Relaxed surfaces of LaYTeO6 (P212121)

Miller indices refer to the conventional cell with roughly a = 9.3 Å, b = 5.4 Å, c = 10.2 Å. A slab's termination, or an adsorbate's site, needn't be the most stable one. Unless it was free, the lattice is the bulk crystal's, which may come from another functional.

A (101) slab (8 La, 48 O, 8 Te and 8 Y atoms), relaxed in r2SCAN:
72
Lattice="5.3335 0 0 0 13.7835 0 0 0 29.1807" pbc="T T F"
O 3.145 9.698 7.766
O 2.678 7.021 8.348
O 2.57 3.178 8.6
O 5.191 6.781 8.575
Te 4.064 8.305 8.568
Y 1.62 11.241 8.717
O 0.304 9.383 8.915
O 2.678 13.303 8.851
Y 3.583 4.934 9.073
O 5.271 12.515 9.134
La 1.486 1.494 9.494
O 4.52 1.046 10.301
Te 3.89 13.013 10.345
La 1.331 7.59 10.432
O 3.696 8.316 10.412
O 2.973 11.274 10.389
O 2.157 5.357 10.619
O 4.942 4.111 10.661
O 1.579 2.745 11.613
O 2.533 13.736 11.578
O 4.975 12.294 11.775
Te 1.023 4.559 11.92
O 1.07 9.317 12.094
La 4.122 10.025 12.058
O 0.247 6.291 12.152
La 3.859 2.384 12.252
O 2.457 4.7 13.23
O 2.983 8.097 13.322
Y 1.204 12.751 13.332
O 5.275 4.05 13.439
O 5.047 0.736 13.492
O 2.631 10.875 13.705
Y 4.15 6.252 13.96
Te 1.559 9.236 13.97
O 0.126 10.532 14.222
O 3.069 2.17 14.605
O 0.402 7.858 14.576
O 2.793 13.28 14.959
Te 4.226 0.792 15.21
Y 1.484 3.776 15.221
O 5.298 12.937 15.476
O 2.608 5.978 15.742
O 2.381 9.292 15.689
Y 3.871 11.061 15.849
O 0.316 1.931 15.859
O 5.123 5.327 15.951
La 1.192 7.644 16.929
O 2.914 3.737 17.029
La 1.455 0.002 17.122
O 3.737 0.711 17.087
Te 3.69 5.469 17.261
O 2.308 11.518 17.406
O 4.246 7.283 17.568
O 5.199 10.075 17.603
O 2.275 5.917 18.519
O 4.823 4.67 18.562
La 3.998 2.438 18.749
O 1.029 1.711 18.768
Te 1.224 10.799 18.835
O 0.306 12.537 18.792
O 1.853 8.982 18.88
La 4.153 8.534 19.687
O 2.605 11.297 20.047
Y 0.916 5.094 20.108
O 2.971 0.645 20.266
O 0.012 10.508 20.33
Y 4.287 12.57 20.464
Te 1.397 1.723 20.613
O 2.524 3.247 20.606
O 5.237 6.85 20.581
O 0.012 3.007 20.833
O 0.479 0.33 21.414

A (100) slab (8 La, 48 O, 8 Te and 8 Y atoms), relaxed in r2SCAN:
72
Lattice="5.3335 0 0 0 10.175 0 0 0 33.5567" pbc="T T F"
Y 4.098 3.854 8.348
O 3.269 10.057 8.301
O 1.024 7.348 8.42
O 3.074 5.748 8.587
O 5.15 1.953 8.801
La 4.161 8.023 8.805
O 2.638 2.466 8.974
O 0.524 4.681 9.219
Te 3.747 1.003 9.717
Te 1.578 6.175 9.788
O 4.89 9.76 10.343
O 2.652 7.547 10.672
La 1.188 2.831 10.798
O 2.291 0.555 10.922
O 0.119 6.885 10.879
O 4.186 2.313 11.134
O 2.374 5.002 11.072
Y 1.117 8.987 11.779
Y 3.792 6.288 12.464
O 5.022 0.101 13.123
O 1.577 2.736 13.174
O 4.998 4.475 13.228
O 2.799 8.351 13.347
La 3.873 2.189 13.492
O 5.312 7.749 13.54
O 2.239 5.477 13.942
Te 4.235 9.139 14.426
Te 1.091 4.06 14.483
O 3.076 0.382 14.942
O 0.013 2.676 15.376
La 1.459 7.276 15.426
O 2.533 3.282 15.557
O 0.326 9.547 15.686
O 0.319 5.19 15.804
O 3.742 7.831 15.75
Y 1.526 1.192 16.437
Y 4.193 3.895 17.12
O 1.076 7.432 17.806
O 2.985 10.073 17.753
O 2.993 5.715 17.871
O 5.199 1.806 17.999
La 4.126 7.986 18.131
O 2.68 2.411 18.181
O 0.409 4.706 18.615
Te 3.757 1.028 19.073
Te 1.568 6.123 19.13
O 4.906 9.786 19.614
O 2.645 7.513 20.017
La 1.207 2.898 20.064
O 0.132 6.912 20.21
O 2.331 0.612 20.329
O 4.244 2.352 20.383
O 2.355 4.987 20.434
Y 1.125 8.975 21.093
Y 3.784 6.275 21.778
O 1.52 2.775 22.422
O 5.041 0.086 22.485
O 4.958 4.533 22.635
O 2.785 8.378 22.678
La 3.855 2.256 22.759
O 5.319 7.716 22.885
O 2.224 5.502 23.213
Te 1.08 4.085 23.84
Te 4.245 9.088 23.769
O 3.191 0.407 24.338
O 5.305 2.622 24.583
O 2.483 3.135 24.756
La 1.494 7.239 24.752
O 0.407 9.514 24.969
O 3.691 7.915 25.136
Y 1.431 1.233 25.208
O 0.603 5.205 25.255

A (201) slab (12 La, 72 O, 12 Te and 12 Y atoms), relaxed in r2SCAN:
108
Lattice="5.3335 0 0 0 22.3737 0 0 0 29.8747" pbc="T T F"
O 2.553 1.216 8.316
O 3.189 20.975 8.382
O 2.763 4.554 8.579
La 1.305 2.984 8.95
Te 3.595 0.092 9.407
O 0.945 18.366 9.451
La 4.092 19.1 9.537
O 2.773 8.116 9.611
O 2.587 13.626 9.626
Y 3.705 6.011 9.713
O 5.288 7.803 9.737
O 3.263 10.819 9.731
O 4.72 1.586 9.754
Te 4.174 9.294 10.159
O 4.931 21.301 10.212
O 3.028 16.974 10.306
Y 3.837 14.928 10.616
O 5.08 4.586 10.836
O 0.41 10.22 10.758
O 2.507 0.25 10.91
Y 1.766 12.194 10.867
Te 1.494 17.785 11.163
O 2.25 5.863 11.304
O 0.453 16.19 11.274
O 1.718 3.102 11.353
O 2.574 19.432 11.42
La 1.407 8.076 11.737
La 3.912 2.464 11.945
O 3.813 8.73 11.931
O 0.04 18.9 11.892
Y 1.076 21.168 11.917
O 5.101 13.412 12.071
O 2.579 14.018 12.218
Te 1.1 4.686 12.255
O 5.011 0.494 12.617
O 3.034 11.529 12.673
O 2.272 17.321 12.871
O 0.253 6.239 12.961
O 0.006 3.693 13.508
Te 3.752 13.108 13.48
La 1.113 15.315 13.505
O 2.498 4.388 13.575
Y 3.765 18.937 13.582
O 2.76 21.197 13.626
O 1.038 9.123 13.864
La 4.095 9.826 14.029
O 5.264 20.744 14
O 3.055 1.526 14.099
O 4.236 14.855 14.122
Te 4.191 0.008 14.257
O 4.939 12.054 14.522
O 2.959 7.594 14.647
Y 4.163 5.651 14.699
O 2.36 13.218 14.829
O 5.027 17.648 15.045
O 0.293 0.898 15.227
Y 1.496 2.84 15.175
O 2.272 18.811 15.353
Te 1.524 8.483 15.618
O 0.389 6.966 15.776
O 1.569 16.01 15.752
La 1.428 21.039 15.846
O 2.597 10.121 15.874
O 3.705 21.742 16.011
O 0.094 9.668 16.248
O 5.164 4.104 16.3
Y 1.098 11.928 16.293
O 2.672 4.798 16.367
La 3.78 15.551 16.369
Te 1.086 17.757 16.395
O 2.92 2.253 16.913
O 4.938 13.544 17.004
O 0.367 19.336 17.201
O 2.344 7.998 17.258
Te 3.767 3.805 17.62
O 5.245 16.847 17.657
O 2.434 17.453 17.804
La 1.245 6.027 17.93
O 1.147 22.135 17.944
Y 3.743 9.697 17.958
O 2.707 11.965 17.983
La 4.074 0.415 18.138
O 4.385 5.39 18.522
O 5.241 11.434 18.455
O 4.916 2.628 18.57
O 3.119 14.675 18.601
Te 4.161 13.08 18.711
O 2.414 3.906 19.039
O 5.174 8.242 18.965
Y 4.433 18.671 19.007
O 3.077 20.645 19.116
Y 1.17 15.937 19.259
O 0.361 13.892 19.569
O 2.264 9.565 19.662
Te 1.507 21.571 19.715
O 2.621 0.688 20.138
O 2.053 6.905 20.121
O 0.596 20.047 20.144
Y 1.038 2.48 20.162
O 5.254 17.239 20.249
O 0.107 0.375 20.264
La 1.425 11.765 20.338
O 3.612 12.499 20.423
Te 0.929 8.4 20.467
La 3.972 5.508 20.925
O 0.097 3.937 21.296
O 0.522 9.891 21.493
O 5.22 7.276 21.559
